Relaxed point defects in HfMoO5 (C2/c)

Each is one defect in a periodic cell, named by the atoms that it adds and removes. Nearby atoms may have rearranged, and its site needn't be the most stable one. Unless it was free, the lattice is the bulk crystal's, which may come from another functional.

One interstitial He atom (HeHf2Mo2O10), relaxed in r2SCAN with the lattice free:
15
Lattice="-3.7816 -4.645 0.0732 3.2324 0.2462 -6.9309 13.9726 0.5506 -13.7456" pbc="T T T"
O 13.541 0.014 -16.265
O 8.376 -3.696 -13.224
O 10.334 -1.596 -13.249
Mo 9.422 -2.686 -12.208
O 5.814 -3.826 -11.89
O 8.458 -1.657 -11.155
Hf 8.533 0.334 -10.36
O 4.825 -2.328 -9.475
O 7.493 -0.189 -8.753
Mo 3.861 -1.277 -8.445
O 2.93 -2.367 -7.414
O 4.901 -0.251 -7.438
Hf 6.914 0.221 -6.902
He 1.868 -1.429 -4.868
O -0.234 -3.971 -4.4
